Relaxed structures from a DFT study of the reaction Cl* + H* → HCl(g) (recombinative desorption) at neighbouring atoms of two dimers in one row (Si-Cl and Si-H) on otherwise clean Si0.75Ge0.25(001)-2×1

They can include metastable forms and reference structures, such as a clean host or a free molecule. Learned potentials proposed many of the starting structures, and made any amorphous part.

A slab (ClGe28H33Si84), relaxed in r2SCAN+rVV10 with the first 64 atoms held:
146
Lattice="15.5313 0 0 0 15.5313 0 0 0 22.5" pbc="T T F"
H 1.941 0.808 6.033
H 5.824 0.808 6.033
H 9.707 0.808 6.033
H 13.59 0.77 6
H 1.941 3.074 6.033
H 5.824 3.074 6.033
H 9.707 3.074 6.033
H 13.59 3.112 6
H 1.941 4.691 6.033
H 5.824 4.691 6.033
H 9.707 4.653 6
H 13.59 4.653 6
H 1.941 6.957 6.033
H 5.824 6.957 6.033
H 9.707 6.995 6
H 13.59 6.995 6
H 1.941 8.536 6
H 5.824 8.574 6.033
H 9.707 8.574 6.033
H 13.59 8.574 6.033
H 5.824 10.84 6.033
H 9.707 10.84 6.033
H 13.59 10.84 6.033
H 1.941 10.878 6
H 1.941 12.457 6.033
H 5.824 12.457 6.033
H 9.707 12.457 6.033
H 13.59 12.457 6.033
H 1.941 14.723 6.033
H 5.824 14.723 6.033
H 9.707 14.723 6.033
H 13.59 14.723 6.033
Si 1.941 1.941 7
Si 5.824 1.941 7
Si 9.707 1.941 7
Ge 13.59 1.941 7
Si 1.941 5.824 7
Si 5.824 5.824 7
Ge 9.707 5.824 7
Ge 13.59 5.824 7
Ge 1.941 9.707 7
Si 5.824 9.707 7
Si 9.707 9.707 7
Si 13.59 9.707 7
Si 1.941 13.59 7
Si 5.824 13.59 7
Si 9.707 13.59 7
Si 13.59 13.59 7
Si 0 1.941 8.373
Ge 3.883 1.941 8.373
Si 7.766 1.941 8.373
Si 11.649 1.941 8.373
Ge 0 5.824 8.373
Si 3.883 5.824 8.373
Si 7.766 5.824 8.373
Si 11.649 5.824 8.373
Si 0 9.707 8.373
Si 3.883 9.707 8.373
Si 7.766 9.707 8.373
Si 11.649 9.707 8.373
Ge 0 13.59 8.373
Ge 3.883 13.59 8.373
Si 7.766 13.59 8.373
Si 11.649 13.59 8.373
Si 7.71 -0.001 9.732
Si 15.486 0.027 9.742
Si 3.92 3.905 9.736
Si 7.726 3.884 9.713
Si 11.715 3.884 9.716
Si 3.895 7.768 9.722
Si 15.521 7.79 9.731
Si 0.008 11.62 9.733
Si 3.918 11.626 9.726
Si 7.762 11.645 9.705
Si 11.675 11.645 9.714
Ge 11.664 0 9.765
Si 15.509 3.855 9.753
Ge 7.727 7.774 9.784
Ge 11.664 7.771 9.754
Ge 3.897 15.527 9.818
Si 9.65 0.007 11.037
Si 1.959 3.879 11.003
Ge 9.722 3.905 11.019
Si 1.934 7.77 11.007
Si 1.971 11.634 11
Si 9.715 11.635 10.991
Si 5.833 3.884 11.148
Si 9.717 7.792 11.104
Si 1.874 15.528 11.06
Si 13.606 0.022 11.198
Si 13.602 3.859 11.187
Si 5.761 7.76 11.185
Ge 13.628 7.766 11.22
Ge 13.611 11.633 11.188
Ge 5.848 11.667 11.182
Si 5.841 15.509 11.225
Si 1.925 1.952 12.343
Si 1.925 5.82 12.322
Si 1.949 9.709 12.338
Si 1.948 13.562 12.341
Si 9.632 13.571 12.294
Si 9.7 1.933 12.373
Si 9.774 5.852 12.391
Si 9.717 9.763 12.407
Si 13.551 1.939 12.601
Ge 5.782 1.957 12.615
Ge 5.776 5.808 12.605
Ge 5.802 9.677 12.641
Si 5.835 13.605 12.638
Si 13.679 13.618 12.556
Ge 13.568 5.777 12.681
Si 13.613 9.705 12.651
Ge 11.612 13.588 13.791
Ge 0.06 1.847 13.915
Ge 7.857 1.818 13.948
Si 3.721 2.092 13.882
Si 11.539 2.051 13.886
Si 3.716 5.71 13.88
Si 0.134 5.927 13.881
Ge 7.879 5.92 13.901
Si 11.611 9.509 13.922
Si 0.121 9.606 13.872
Si 7.88 9.677 13.88
Si 3.739 9.802 13.904
Si 3.785 13.461 13.853
Si 7.882 13.629 13.864
Si 0.123 13.677 13.881
Si 11.501 5.809 13.951
Si 10.579 0.04 14.597
Si 2.863 7.762 14.611
Si 10.778 11.538 14.6
Si 0.984 11.642 14.624
Si 1.014 3.904 14.653
Ge 2.895 15.523 14.664
Ge 8.852 3.873 14.782
Si 8.431 11.649 15.017
Si 8.628 7.83 15.136
Si 3.239 3.898 15.35
Si 11.158 3.894 15.342
Si 0.644 7.769 15.307
Si 8.388 15.436 15.338
Si 0.599 15.486 15.374
Ge 11.094 7.702 15.471
Ge 3.279 11.654 15.461
H 8.151 11.675 16.48
Cl 7.661 7.857 16.988

A slab (ClGe28H33Si84), relaxed in r2SCAN+rVV10 with the first 64 atoms held:
146
Lattice="15.5313 0 0 0 15.5313 0 0 0 22.5" pbc="T T F"
H 1.941 0.808 6.033
H 5.824 0.808 6.033
H 9.707 0.808 6.033
H 13.59 0.77 6
H 1.941 3.074 6.033
H 5.824 3.074 6.033
H 9.707 3.074 6.033
H 13.59 3.112 6
H 1.941 4.691 6.033
H 5.824 4.691 6.033
H 9.707 4.653 6
H 13.59 4.653 6
H 1.941 6.957 6.033
H 5.824 6.957 6.033
H 9.707 6.995 6
H 13.59 6.995 6
H 1.941 8.536 6
H 5.824 8.574 6.033
H 9.707 8.574 6.033
H 13.59 8.574 6.033
H 5.824 10.84 6.033
H 9.707 10.84 6.033
H 13.59 10.84 6.033
H 1.941 10.878 6
H 1.941 12.457 6.033
H 5.824 12.457 6.033
H 9.707 12.457 6.033
H 13.59 12.457 6.033
H 1.941 14.723 6.033
H 5.824 14.723 6.033
H 9.707 14.723 6.033
H 13.59 14.723 6.033
Si 1.941 1.941 7
Si 5.824 1.941 7
Si 9.707 1.941 7
Ge 13.59 1.941 7
Si 1.941 5.824 7
Si 5.824 5.824 7
Ge 9.707 5.824 7
Ge 13.59 5.824 7
Ge 1.941 9.707 7
Si 5.824 9.707 7
Si 9.707 9.707 7
Si 13.59 9.707 7
Si 1.941 13.59 7
Si 5.824 13.59 7
Si 9.707 13.59 7
Si 13.59 13.59 7
Si 0 1.941 8.373
Ge 3.883 1.941 8.373
Si 7.766 1.941 8.373
Si 11.649 1.941 8.373
Ge 0 5.824 8.373
Si 3.883 5.824 8.373
Si 7.766 5.824 8.373
Si 11.649 5.824 8.373
Si 0 9.707 8.373
Si 3.883 9.707 8.373
Si 7.766 9.707 8.373
Si 11.649 9.707 8.373
Ge 0 13.59 8.373
Ge 3.883 13.59 8.373
Si 7.766 13.59 8.373
Si 11.649 13.59 8.373
Si 7.749 -0.001 9.733
Si 15.516 0.028 9.743
Si 3.881 3.907 9.746
Si 7.682 3.888 9.713
Si 11.674 3.881 9.715
Si 15.477 3.855 9.745
Si 0.028 7.791 9.735
Si 3.933 7.767 9.716
Si 3.877 11.627 9.732
Si 7.734 11.644 9.711
Si 11.654 11.646 9.708
Si 15.506 11.624 9.731
Ge 3.938 0 9.804
Ge 11.7 -0.001 9.768
Ge 7.755 7.766 9.781
Ge 11.694 7.768 9.76
Si 1.927 0.012 11.037
Si 1.905 3.879 11.013
Ge 9.669 3.891 11.016
Si 1.988 7.771 11.004
Si 1.92 11.647 11.012
Si 9.693 11.616 10.984
Si 9.696 15.528 11.046
Si 9.747 7.759 11.106
Si 13.647 0.017 11.209
Si 5.785 3.899 11.162
Si 13.561 3.85 11.167
Si 5.802 7.753 11.184
Ge 13.672 7.779 11.226
Ge 13.575 11.644 11.187
Ge 5.803 11.664 11.185
Si 5.884 15.525 11.211
Si 1.927 1.945 12.345
Si 1.931 5.826 12.327
Si 1.942 9.709 12.339
Si 9.685 13.546 12.3
Si 1.937 13.597 12.331
Si 9.686 1.923 12.38
Si 9.711 5.822 12.414
Si 9.718 9.736 12.384
Si 13.547 1.944 12.593
Ge 5.781 1.959 12.609
Ge 5.808 5.823 12.636
Ge 5.807 9.672 12.642
Si 5.803 13.62 12.612
Si 13.657 13.617 12.582
Ge 13.598 5.768 12.651
Si 13.617 9.721 12.655
Si 7.852 13.564 13.816
Ge 11.592 13.705 13.84
Si 3.723 1.852 13.887
Si 11.529 1.873 13.863
Ge 0.052 2.045 13.908
Si 0.146 5.71 13.895
Si 3.73 5.928 13.881
Si 11.545 5.909 13.926
Si 3.737 9.554 13.896
Si 11.595 9.56 13.896
Si 7.892 9.682 13.87
Si 0.126 9.822 13.881
Si 0.121 13.478 13.869
Si 3.764 13.734 13.852
Ge 7.833 2.099 13.982
Ge 7.899 5.811 13.968
Si 8.781 0.034 14.603
Si 2.859 3.893 14.614
Si 0.993 7.768 14.612
Si 10.839 11.607 14.614
Si 0.981 15.511 14.638
Si 10.661 3.9 14.651
Ge 2.903 11.652 14.666
Si 8.488 11.644 15.023
Si 8.567 7.807 15.115
Si 11.003 0.032 15.3
Si 3.206 7.743 15.333
Si 0.6 11.655 15.343
Si 0.654 3.911 15.375
Ge 3.276 0.008 15.462
Ge 11.052 7.76 15.475
Ge 8.406 3.937 15.592
H 8.152 11.686 16.473
Cl 7.646 7.89 16.99

A slab (Ge28H32Si84), relaxed in r2SCAN+rVV10 with the first 64 atoms held:
144
Lattice="15.5313 0 0 0 15.5313 0 0 0 22.5" pbc="T T F"
H 1.941 0.808 6.033
H 5.824 0.808 6.033
H 9.707 0.808 6.033
H 13.59 0.77 6
H 1.941 3.074 6.033
H 5.824 3.074 6.033
H 9.707 3.074 6.033
H 13.59 3.112 6
H 1.941 4.691 6.033
H 5.824 4.691 6.033
H 9.707 4.653 6
H 13.59 4.653 6
H 1.941 6.957 6.033
H 5.824 6.957 6.033
H 9.707 6.995 6
H 13.59 6.995 6
H 1.941 8.536 6
H 5.824 8.574 6.033
H 9.707 8.574 6.033
H 13.59 8.574 6.033
H 5.824 10.84 6.033
H 9.707 10.84 6.033
H 13.59 10.84 6.033
H 1.941 10.878 6
H 1.941 12.457 6.033
H 5.824 12.457 6.033
H 9.707 12.457 6.033
H 13.59 12.457 6.033
H 1.941 14.723 6.033
H 5.824 14.723 6.033
H 9.707 14.723 6.033
H 13.59 14.723 6.033
Si 1.941 1.941 7
Si 5.824 1.941 7
Si 9.707 1.941 7
Ge 13.59 1.941 7
Si 1.941 5.824 7
Si 5.824 5.824 7
Ge 9.707 5.824 7
Ge 13.59 5.824 7
Ge 1.941 9.707 7
Si 5.824 9.707 7
Si 9.707 9.707 7
Si 13.59 9.707 7
Si 1.941 13.59 7
Si 5.824 13.59 7
Si 9.707 13.59 7
Si 13.59 13.59 7
Si 0 1.941 8.373
Ge 3.883 1.941 8.373
Si 7.766 1.941 8.373
Si 11.649 1.941 8.373
Ge 0 5.824 8.373
Si 3.883 5.824 8.373
Si 7.766 5.824 8.373
Si 11.649 5.824 8.373
Si 0 9.707 8.373
Si 3.883 9.707 8.373
Si 7.766 9.707 8.373
Si 11.649 9.707 8.373
Ge 0 13.59 8.373
Ge 3.883 13.59 8.373
Si 7.766 13.59 8.373
Si 11.649 13.59 8.373
Si 7.753 0.002 9.733
Si 15.518 0.025 9.747
Si 3.88 3.906 9.743
Si 7.68 3.888 9.71
Si 11.675 3.884 9.714
Si 15.478 3.854 9.745
Si 0.025 7.793 9.736
Si 3.935 7.77 9.719
Si 3.878 11.627 9.736
Si 7.73 11.645 9.712
Si 11.647 11.646 9.713
Si 15.502 11.624 9.735
Ge 11.706 0.001 9.765
Ge 7.75 7.762 9.769
Ge 11.701 7.765 9.753
Ge 3.949 15.528 9.811
Si 1.934 0.01 11.038
Si 9.702 0 11.035
Si 1.905 3.877 11.013
Ge 9.666 3.886 11.011
Si 1.987 7.775 11.003
Si 9.682 11.632 10.991
Si 1.918 11.65 11.014
Si 9.742 7.758 11.076
Si 13.647 0.007 11.216
Si 13.562 3.847 11.168
Si 5.784 3.888 11.156
Si 5.81 7.77 11.185
Ge 13.669 7.79 11.233
Ge 13.568 11.647 11.194
Ge 5.803 11.673 11.192
Si 5.898 15.512 11.226
Si 1.931 1.943 12.346
Si 1.93 5.827 12.32
Si 1.94 9.71 12.339
Si 1.941 13.598 12.338
Si 9.689 13.57 12.309
Si 9.695 1.927 12.372
Si 9.729 5.83 12.4
Si 9.729 9.713 12.355
Si 13.55 1.938 12.592
Ge 5.789 1.955 12.611
Ge 5.785 5.826 12.608
Ge 13.611 5.771 12.645
Si 5.844 13.611 12.647
Si 13.637 13.611 12.604
Ge 5.829 9.684 12.656
Si 13.6 9.73 12.673
Si 3.73 1.847 13.887
Si 11.536 1.85 13.865
Ge 0.057 2.039 13.907
Si 0.153 5.713 13.896
Si 3.724 5.928 13.876
Si 11.557 5.904 13.919
Si 3.743 9.563 13.891
Si 11.556 9.599 13.897
Si 0.121 9.826 13.887
Si 7.914 9.827 13.9
Si 0.117 13.476 13.874
Si 7.899 13.474 13.865
Si 3.78 13.731 13.85
Ge 11.567 13.691 13.868
Ge 7.85 2.065 13.971
Ge 7.858 5.756 13.965
Si 2.863 3.887 14.608
Si 0.996 7.775 14.612
Si 10.651 11.623 14.617
Si 0.985 15.505 14.642
Si 8.777 15.518 14.606
Si 10.694 3.882 14.655
Si 8.788 7.811 14.664
Ge 2.904 11.658 14.663
Si 10.996 0.028 15.323
Si 3.213 7.748 15.324
Si 0.604 11.656 15.348
Si 8.426 11.663 15.334
Si 0.661 3.909 15.369
Ge 3.282 0.003 15.46
Ge 11.085 7.766 15.478
Ge 8.425 3.902 15.595

A slab (Ge28H32Si84), relaxed in r2SCAN+rVV10 with the first 64 atoms held:
144
Lattice="15.5313 0 0 0 15.5313 0 0 0 22.5" pbc="T T F"
H 1.941 0.808 6.033
H 5.824 0.808 6.033
H 9.707 0.808 6.033
H 13.59 0.77 6
H 1.941 3.074 6.033
H 5.824 3.074 6.033
H 9.707 3.074 6.033
H 13.59 3.112 6
H 1.941 4.691 6.033
H 5.824 4.691 6.033
H 9.707 4.653 6
H 13.59 4.653 6
H 1.941 6.957 6.033
H 5.824 6.957 6.033
H 9.707 6.995 6
H 13.59 6.995 6
H 1.941 8.536 6
H 5.824 8.574 6.033
H 9.707 8.574 6.033
H 13.59 8.574 6.033
H 5.824 10.84 6.033
H 9.707 10.84 6.033
H 13.59 10.84 6.033
H 1.941 10.878 6
H 1.941 12.457 6.033
H 5.824 12.457 6.033
H 9.707 12.457 6.033
H 13.59 12.457 6.033
H 1.941 14.723 6.033
H 5.824 14.723 6.033
H 9.707 14.723 6.033
H 13.59 14.723 6.033
Si 1.941 1.941 7
Si 5.824 1.941 7
Si 9.707 1.941 7
Ge 13.59 1.941 7
Si 1.941 5.824 7
Si 5.824 5.824 7
Ge 9.707 5.824 7
Ge 13.59 5.824 7
Ge 1.941 9.707 7
Si 5.824 9.707 7
Si 9.707 9.707 7
Si 13.59 9.707 7
Si 1.941 13.59 7
Si 5.824 13.59 7
Si 9.707 13.59 7
Si 13.59 13.59 7
Si 0 1.941 8.373
Ge 3.883 1.941 8.373
Si 7.766 1.941 8.373
Si 11.649 1.941 8.373
Ge 0 5.824 8.373
Si 3.883 5.824 8.373
Si 7.766 5.824 8.373
Si 11.649 5.824 8.373
Si 0 9.707 8.373
Si 3.883 9.707 8.373
Si 7.766 9.707 8.373
Si 11.649 9.707 8.373
Ge 0 13.59 8.373
Ge 3.883 13.59 8.373
Si 7.766 13.59 8.373
Si 11.649 13.59 8.373
Si 7.709 0.002 9.731
Si 15.477 0.025 9.75
Si 3.926 3.906 9.74
Si 7.727 3.886 9.713
Si 11.725 3.884 9.708
Si 15.518 3.855 9.747
Si 3.886 7.77 9.724
Si 15.506 7.794 9.738
Si 0.013 11.623 9.733
Si 3.927 11.625 9.732
Si 7.776 11.647 9.71
Si 11.691 11.648 9.71
Ge 11.665 -0.001 9.766
Ge 7.696 7.763 9.766
Ge 11.644 7.767 9.754
Ge 3.894 15.526 9.82
Si 1.963 3.878 11.004
Ge 9.734 3.887 11.005
Si 1.924 7.775 11.007
Si 1.977 11.637 11.001
Si 9.738 11.646 10.988
Si 9.648 15.53 11.03
Si 9.671 7.772 11.074
Si 1.871 15.526 11.062
Si 13.597 0.012 11.217
Si 13.613 3.85 11.173
Si 5.839 3.888 11.159
Si 5.751 7.767 11.193
Ge 13.6 7.793 11.23
Ge 5.865 11.666 11.192
Ge 13.624 11.653 11.19
Si 5.841 15.507 11.226
Si 1.929 1.951 12.345
Si 1.923 5.824 12.318
Si 1.946 9.712 12.34
Si 9.721 9.73 12.349
Si 1.952 13.562 12.347
Si 9.696 13.578 12.312
Si 9.708 1.924 12.358
Si 9.724 5.837 12.382
Si 13.551 1.944 12.601
Ge 5.788 1.953 12.617
Ge 5.775 5.817 12.619
Ge 13.598 5.78 12.65
Si 5.85 13.605 12.646
Si 13.642 13.615 12.601
Ge 5.823 9.683 12.662
Si 13.594 9.735 12.666
Ge 0.06 1.847 13.913
Ge 7.871 1.807 13.936
Si 3.724 2.09 13.884
Si 11.538 2.062 13.876
Si 3.708 5.717 13.882
Si 11.533 5.672 13.911
Si 0.141 5.931 13.886
Ge 7.867 5.976 13.944
Si 0.114 9.625 13.871
Si 7.913 9.6 13.91
Si 3.741 9.806 13.907
Si 11.544 9.85 13.873
Si 3.793 13.462 13.858
Ge 11.579 13.499 13.863
Si 0.117 13.679 13.882
Si 7.905 13.667 13.875
Si 10.659 0.024 14.604
Si 2.854 7.77 14.61
Si 8.792 11.636 14.606
Si 0.992 11.654 14.63
Si 1.013 3.902 14.651
Ge 10.695 7.77 14.7
Ge 2.895 15.522 14.669
Ge 8.802 3.887 14.784
Si 3.235 3.9 15.346
Si 0.634 7.783 15.304
Si 11.012 11.644 15.35
Si 11.127 3.86 15.394
Si 8.405 7.831 15.422
Si 0.597 15.488 15.374
Si 8.453 15.458 15.358
Ge 3.286 11.656 15.467

A slab (ClGe28H35Si84), relaxed in r2SCAN+rVV10 with the first 64 atoms held:
148
Lattice="15.5313 0 0 0 15.5313 0 0 0 22.5" pbc="T T F"
H 1.941 0.808 6.033
H 5.824 0.808 6.033
H 9.707 0.808 6.033
H 13.59 0.77 6
H 1.941 3.074 6.033
H 5.824 3.074 6.033
H 9.707 3.074 6.033
H 13.59 3.112 6
H 1.941 4.691 6.033
H 5.824 4.691 6.033
H 9.707 4.653 6
H 13.59 4.653 6
H 1.941 6.957 6.033
H 5.824 6.957 6.033
H 9.707 6.995 6
H 13.59 6.995 6
H 1.941 8.536 6
H 5.824 8.574 6.033
H 9.707 8.574 6.033
H 13.59 8.574 6.033
H 5.824 10.84 6.033
H 9.707 10.84 6.033
H 13.59 10.84 6.033
H 1.941 10.878 6
H 1.941 12.457 6.033
H 5.824 12.457 6.033
H 9.707 12.457 6.033
H 13.59 12.457 6.033
H 1.941 14.723 6.033
H 5.824 14.723 6.033
H 9.707 14.723 6.033
H 13.59 14.723 6.033
Si 1.941 1.941 7
Si 5.824 1.941 7
Si 9.707 1.941 7
Ge 13.59 1.941 7
Si 1.941 5.824 7
Si 5.824 5.824 7
Ge 9.707 5.824 7
Ge 13.59 5.824 7
Ge 1.941 9.707 7
Si 5.824 9.707 7
Si 9.707 9.707 7
Si 13.59 9.707 7
Si 1.941 13.59 7
Si 5.824 13.59 7
Si 9.707 13.59 7
Si 13.59 13.59 7
Si 0 1.941 8.373
Ge 3.883 1.941 8.373
Si 7.766 1.941 8.373
Si 11.649 1.941 8.373
Ge 0 5.824 8.373
Si 3.883 5.824 8.373
Si 7.766 5.824 8.373
Si 11.649 5.824 8.373
Si 0 9.707 8.373
Si 3.883 9.707 8.373
Si 7.766 9.707 8.373
Si 11.649 9.707 8.373
Ge 0 13.59 8.373
Ge 3.883 13.59 8.373
Si 7.766 13.59 8.373
Si 11.649 13.59 8.373
Si 7.755 0.003 9.736
Si 3.883 3.906 9.744
Si 7.685 3.887 9.713
Si 11.676 3.881 9.712
Si 15.482 3.853 9.743
Si 0.021 7.793 9.737
Si 3.93 7.768 9.718
Si 3.879 11.627 9.735
Si 7.74 11.644 9.712
Si 11.656 11.647 9.708
Si 15.507 11.625 9.733
Ge 3.943 -0.001 9.808
Ge 11.698 0 9.771
Si 15.512 0.026 9.75
Ge 7.741 7.762 9.766
Ge 11.686 7.767 9.756
Si 1.93 0.009 11.038
Si 1.908 3.877 11.012
Ge 9.674 3.879 11.015
Si 1.983 7.773 11.005
Si 1.921 11.649 11.015
Si 9.697 11.629 10.986
Si 9.724 7.767 11.078
Si 9.697 15.527 11.055
Si 13.641 0.005 11.223
Si 13.565 3.84 11.161
Si 5.787 3.893 11.161
Si 5.802 7.759 11.184
Ge 13.659 7.794 11.228
Ge 5.808 11.67 11.185
Ge 13.578 11.655 11.189
Si 5.893 15.52 11.219
Si 1.934 1.944 12.345
Si 1.93 5.825 12.323
Si 1.945 9.709 12.342
Si 9.733 9.721 12.347
Si 1.941 13.598 12.339
Si 9.718 13.558 12.308
Si 9.695 1.928 12.395
Si 9.696 5.831 12.376
Si 13.551 1.941 12.597
Ge 5.791 1.957 12.616
Ge 5.798 5.82 12.625
Ge 13.625 5.767 12.628
Ge 5.82 9.681 12.643
Si 5.83 13.616 12.627
Si 13.626 13.612 12.614
Si 13.612 9.735 12.662
Si 11.553 9.731 13.85
Si 7.893 13.547 13.827
Si 3.729 1.85 13.89
Si 11.545 1.848 13.89
Ge 0.06 2.04 13.905
Si 0.154 5.706 13.898
Si 11.548 5.819 13.859
Si 3.726 5.925 13.878
Si 3.745 9.558 13.897
Si 7.92 9.736 13.853
Si 0.125 9.827 13.885
Si 0.113 13.475 13.87
Ge 11.547 13.638 13.861
Si 3.778 13.731 13.852
Ge 7.846 2.078 13.996
Ge 7.893 5.777 13.95
Si 8.814 0.018 14.62
Si 2.858 3.888 14.613
Si 0.993 7.772 14.61
Si 0.985 15.503 14.635
Si 10.634 3.843 14.684
Ge 2.91 11.655 14.67
Si 8.483 7.808 15.07
Ge 10.928 7.778 15.108
Si 10.947 11.65 15.077
Si 8.542 11.654 15.08
Si 11.028 -0.001 15.301
Si 3.207 7.743 15.329
Si 0.608 11.657 15.345
Si 0.652 3.903 15.379
Ge 3.28 0.003 15.461
Ge 8.379 3.927 15.608
H 11.485 7.765 16.537
H 11.464 11.643 16.477
H 7.983 11.672 16.462
Cl 7.73 7.89 17.007

A slab (ClGe28H33Si84), relaxed in r2SCAN+rVV10 with the first 64 atoms held:
146
Lattice="15.5313 0 0 0 15.5313 0 0 0 22.5" pbc="T T F"
H 1.941 0.808 6.033
H 5.824 0.808 6.033
H 9.707 0.808 6.033
H 13.59 0.77 6
H 1.941 3.074 6.033
H 5.824 3.074 6.033
H 9.707 3.074 6.033
H 13.59 3.112 6
H 1.941 4.691 6.033
H 5.824 4.691 6.033
H 9.707 4.653 6
H 13.59 4.653 6
H 1.941 6.957 6.033
H 5.824 6.957 6.033
H 9.707 6.995 6
H 13.59 6.995 6
H 1.941 8.536 6
H 5.824 8.574 6.033
H 9.707 8.574 6.033
H 13.59 8.574 6.033
H 5.824 10.84 6.033
H 9.707 10.84 6.033
H 13.59 10.84 6.033
H 1.941 10.878 6
H 1.941 12.457 6.033
H 5.824 12.457 6.033
H 9.707 12.457 6.033
H 13.59 12.457 6.033
H 1.941 14.723 6.033
H 5.824 14.723 6.033
H 9.707 14.723 6.033
H 13.59 14.723 6.033
Si 1.941 1.941 7
Si 5.824 1.941 7
Si 9.707 1.941 7
Ge 13.59 1.941 7
Si 1.941 5.824 7
Si 5.824 5.824 7
Ge 9.707 5.824 7
Ge 13.59 5.824 7
Ge 1.941 9.707 7
Si 5.824 9.707 7
Si 9.707 9.707 7
Si 13.59 9.707 7
Si 1.941 13.59 7
Si 5.824 13.59 7
Si 9.707 13.59 7
Si 13.59 13.59 7
Si 0 1.941 8.373
Ge 3.883 1.941 8.373
Si 7.766 1.941 8.373
Si 11.649 1.941 8.373
Ge 0 5.824 8.373
Si 3.883 5.824 8.373
Si 7.766 5.824 8.373
Si 11.649 5.824 8.373
Si 0 9.707 8.373
Si 3.883 9.707 8.373
Si 7.766 9.707 8.373
Si 11.649 9.707 8.373
Ge 0 13.59 8.373
Ge 3.883 13.59 8.373
Si 7.766 13.59 8.373
Si 11.649 13.59 8.373
Si 7.751 0.002 9.733
Si 15.512 0.027 9.748
Si 3.882 3.906 9.743
Si 7.683 3.889 9.712
Si 11.676 3.882 9.712
Si 15.484 3.853 9.742
Si 0.023 7.793 9.736
Si 3.93 7.767 9.717
Si 3.88 11.627 9.734
Si 7.745 11.642 9.719
Si 11.655 11.645 9.711
Si 15.509 11.625 9.732
Ge 3.94 -0.001 9.807
Ge 11.696 0 9.771
Ge 7.744 7.762 9.768
Ge 11.684 7.767 9.759
Si 1.928 0.011 11.038
Si 1.908 3.877 11.012
Ge 9.672 3.881 11.015
Si 1.984 7.773 11.005
Si 9.704 11.62 11.003
Si 1.923 11.651 11.014
Si 9.725 7.76 11.09
Si 9.691 15.526 11.051
Si 13.642 0.009 11.217
Si 13.567 3.84 11.157
Si 5.785 3.892 11.159
Si 5.8 7.758 11.182
Ge 13.661 7.793 11.225
Ge 5.808 11.671 11.185
Ge 13.579 11.657 11.187
Si 5.889 15.522 11.215
Si 1.931 1.945 12.346
Si 1.933 5.825 12.323
Si 1.944 9.711 12.339
Si 1.94 13.598 12.338
Si 9.711 13.557 12.311
Si 9.688 1.924 12.386
Si 9.694 5.828 12.394
Si 9.723 9.708 12.376
Si 13.551 1.943 12.594
Ge 5.788 1.957 12.614
Ge 5.797 5.819 12.623
Ge 13.634 5.766 12.624
Ge 5.812 9.68 12.64
Si 5.824 13.62 12.623
Si 13.636 13.617 12.606
Si 13.626 9.735 12.656
Si 7.882 13.554 13.825
Si 3.727 1.85 13.889
Si 11.537 1.858 13.871
Ge 0.057 2.042 13.908
Si 0.159 5.708 13.898
Si 11.568 5.819 13.866
Si 3.728 5.926 13.879
Si 3.741 9.56 13.893
Si 7.897 9.729 13.868
Si 11.582 9.725 13.86
Si 0.131 9.831 13.886
Si 0.117 13.478 13.871
Si 3.775 13.735 13.852
Ge 11.562 13.671 13.853
Ge 7.842 2.084 13.989
Ge 7.883 5.773 13.956
Si 8.806 0.024 14.613
Si 2.86 3.889 14.616
Si 0.994 7.774 14.61
Si 0.983 15.507 14.64
Si 10.638 3.855 14.669
Ge 2.908 11.658 14.668
Si 10.921 11.661 14.979
Si 8.465 7.803 15.074
Ge 10.925 7.773 15.102
Si 8.53 11.656 15.068
Si 11.022 0.021 15.294
Si 3.207 7.745 15.326
Si 0.607 11.661 15.349
Si 0.655 3.907 15.379
Ge 3.279 0.006 15.462
Ge 8.384 3.925 15.61
H 8.006 11.685 16.462
Cl 7.726 7.868 17.016
